Relaxed structures: R-3m SrCeN2(10-14) on I4/mcm Ba3SiO5(001)

2 cells of SrCeN2(10-14) on 1 of Ba3SiO5(001), with [20-2-1] along [100]; the film is strained by −0.1% and −0.6% in the plane and +0.4% along its normal. The learned potential PET-MAD placed the film on the substrate, for up to three pairs of terminations. DFT then relaxed up to 6 Å on each side of the interface, with the rest of the substrate held and the rest of the film rigid, and the same atoms of each slab alone.

The interface (24 Ba, 18 Ce, 36 N, 40 O, 8 Si and 18 Sr atoms), relaxed in r2SCAN+rVV10:
144
Lattice="7.2517 0 0 0 7.2517 0 0 0 60.48" pbc="T T F"
Ba 6.087 1.927 7.443
Ba 1.157 5.317 7.439
O 7.238 7.24 7.38
O 6.267 4.454 9.039
O 4.512 1.065 9.147
O 0.989 2.771 9.055
O 2.743 6.19 9.133
Si 0.001 3.621 10.041
Si 3.626 7.249 10.018
Ba 3.626 3.628 10.112
Ba 0.002 0.002 10.164
O 0.876 4.599 11.039
O 4.601 6.378 11.045
O 2.65 0.859 11.051
O 6.375 2.658 11.051
O 0 0 12.853
Ba 4.944 1.318 12.853
Ba 1.318 2.308 12.853
O 3.626 3.626 12.853
Ba 5.934 4.944 12.853
Ba 2.308 5.934 12.853
O 2.697 0.929 14.679
O 6.323 2.697 14.679
O 0.929 4.555 14.679
O 4.555 6.323 14.679
Ba 0 0 15.663
Si 3.626 0 15.663
Si 0 3.626 15.663
Ba 3.626 3.626 15.663
O 4.555 0.929 16.647
O 0.929 2.697 16.647
O 6.323 4.555 16.647
O 2.697 6.323 16.647
O 0 0 18.473
Ba 2.308 1.318 18.473
Ba 5.934 2.308 18.473
O 3.626 3.626 18.473
Ba 1.318 4.944 18.473
Ba 4.944 5.934 18.473
O 4.555 0.929 20.3
O 0.929 2.697 20.3
O 6.323 4.555 20.3
O 2.697 6.323 20.3
Ba 0 0 21.284
Si 3.626 0 21.284
Si 0 3.626 21.284
Ba 3.626 3.626 21.284
O 2.697 0.929 22.267
O 6.323 2.697 22.267
O 0.929 4.555 22.267
O 4.555 6.323 22.267
Ba 4.943 1.314 24.096
Ba 1.301 2.326 24.109
O 3.63 3.628 24.108
Ba 5.947 4.93 24.122
Ba 2.312 5.936 24.102
O 7.248 7.247 24.201
O 2.778 0.991 25.852
O 6.283 2.761 25.904
O 0.981 4.484 25.914
O 4.463 6.248 25.934
Ba 3.631 3.611 26.776
Ba 0.003 7.25 26.849
Si 3.602 0.02 26.895
Si 0.008 3.615 26.941
O 0.914 2.561 27.803
O 6.357 4.65 27.825
O 4.594 0.88 27.872
O 2.572 6.478 27.887
Ba 2.451 1.596 29.506
Ba 4.796 5.679 29.467
O 3.527 3.689 30.105
Sr 0.043 3.666 32.27
Ce 3.667 3.651 32.32
N 5.241 5.464 32.289
Sr 0.008 0.035 32.451
N 2.005 1.801 32.479
N 5.166 1.773 32.476
Ce 3.66 0.042 32.585
N 2.023 5.529 32.693
N 3.491 0.034 34.811
N 3.404 3.632 34.876
Ce 1.815 1.876 34.974
Sr 5.46 1.876 35.004
Ce 1.833 5.443 34.976
Sr 5.478 5.439 34.97
N 0.222 0.046 35.122
N 0.225 3.64 35.084
N 1.645 1.833 37.406
N 1.645 5.458 37.406
Ce 0.033 0.034 37.556
Sr 3.656 0.032 37.555
Ce 0.033 3.66 37.556
Sr 3.656 3.658 37.555
N 5.666 1.863 37.708
N 5.666 5.489 37.708
N 7.099 0.02 39.99
N 7.099 3.646 39.99
Sr 1.858 1.845 40.14
Ce 5.487 1.847 40.14
Sr 1.858 5.471 40.14
Ce 5.487 5.473 40.14
N 3.868 0.05 40.293
N 3.868 3.676 40.293
N 5.302 1.833 42.574
N 5.302 5.458 42.574
Sr 0.061 0.032 42.724
Ce 3.689 0.034 42.724
Sr 0.061 3.658 42.724
Ce 3.689 3.66 42.724
N 2.071 1.863 42.877
N 2.071 5.489 42.877
N 3.504 0.02 45.159
N 3.504 3.646 45.159
Ce 1.891 1.847 45.309
Sr 5.515 1.845 45.308
Ce 1.891 5.473 45.309
Sr 5.515 5.471 45.308
N 0.273 0.05 45.461
N 0.273 3.676 45.461
N 1.706 1.833 47.743
N 1.706 5.458 47.743
Ce 0.094 0.034 47.893
Sr 3.717 0.032 47.892
Ce 0.094 3.66 47.893
Sr 3.717 3.658 47.892
N 5.727 1.863 48.046
N 5.727 5.489 48.046
N 7.149 0.033 50.338
N 7.149 3.659 50.338
Sr 1.903 1.848 50.441
Sr 1.903 5.474 50.441
Ce 5.562 1.851 50.481
Ce 5.562 5.477 50.481
N 3.913 0.034 50.643
N 3.913 3.66 50.643
N 5.361 1.836 52.786
N 5.361 5.462 52.786
Ce 3.71 0.042 52.95
Ce 3.71 3.668 52.95
N 2.209 1.83 52.987
N 2.209 5.456 52.987
Sr 0.122 0.031 53.11
Sr 0.122 3.657 53.11

The strained slab of R-3m SrCeN2(10-14) alone (18 Ce, 36 N and 18 Sr atoms), relaxed in r2SCAN+rVV10:
72
Lattice="7.2517 0 0 0 7.2517 0 0 0 34.56" pbc="T T F"
Sr 0.001 0.034 6.9
Sr 0.001 3.66 6.9
Ce 3.648 0.037 7.036
N 5.162 1.843 7.021
Ce 3.649 3.663 7.036
N 5.162 5.469 7.021
N 2.003 1.845 7.196
N 2.003 5.471 7.195
N 3.449 0.036 9.333
N 3.449 3.662 9.333
Ce 1.808 1.846 9.518
Sr 5.46 1.849 9.547
Ce 1.808 5.472 9.518
Sr 5.46 5.475 9.547
N 0.222 0.035 9.67
N 0.222 3.661 9.669
N 1.642 1.836 11.961
N 1.642 5.462 11.961
Ce 0.029 0.037 12.111
Sr 3.653 0.035 12.111
Ce 0.029 3.663 12.111
Sr 3.653 3.661 12.111
N 5.663 1.866 12.264
N 5.663 5.492 12.264
N 7.096 0.023 14.546
N 7.096 3.649 14.546
Sr 1.855 1.848 14.695
Ce 5.484 1.85 14.696
Sr 1.855 5.474 14.695
Ce 5.484 5.476 14.696
N 3.865 0.053 14.848
N 3.865 3.679 14.848
N 5.298 1.836 17.13
N 5.298 5.462 17.13
Sr 0.057 0.035 17.279
Ce 3.686 0.037 17.28
Sr 0.057 3.661 17.279
Ce 3.686 3.663 17.28
N 2.067 1.866 17.433
N 2.067 5.492 17.433
N 3.501 0.023 19.714
N 3.501 3.649 19.714
Ce 1.888 1.85 19.864
Sr 5.511 1.848 19.864
Ce 1.888 5.476 19.864
Sr 5.511 5.474 19.864
N 0.27 0.053 20.017
N 0.27 3.679 20.017
N 1.703 1.836 22.299
N 1.703 5.462 22.299
Ce 0.09 0.037 22.449
Sr 3.714 0.035 22.448
Ce 0.09 3.663 22.449
Sr 3.714 3.661 22.448
N 5.724 1.866 22.601
N 5.724 5.492 22.601
N 7.146 0.036 24.894
N 7.146 3.662 24.894
Sr 1.9 1.851 24.997
Ce 5.558 1.855 25.036
Sr 1.9 5.477 24.997
Ce 5.558 5.48 25.036
N 3.91 0.037 25.198
N 3.91 3.663 25.198
N 5.358 1.839 27.342
N 5.358 5.465 27.342
Ce 3.707 0.045 27.506
N 2.206 1.833 27.543
Ce 3.707 3.671 27.506
N 2.206 5.459 27.543
Sr 0.118 0.034 27.666
Sr 0.118 3.66 27.666
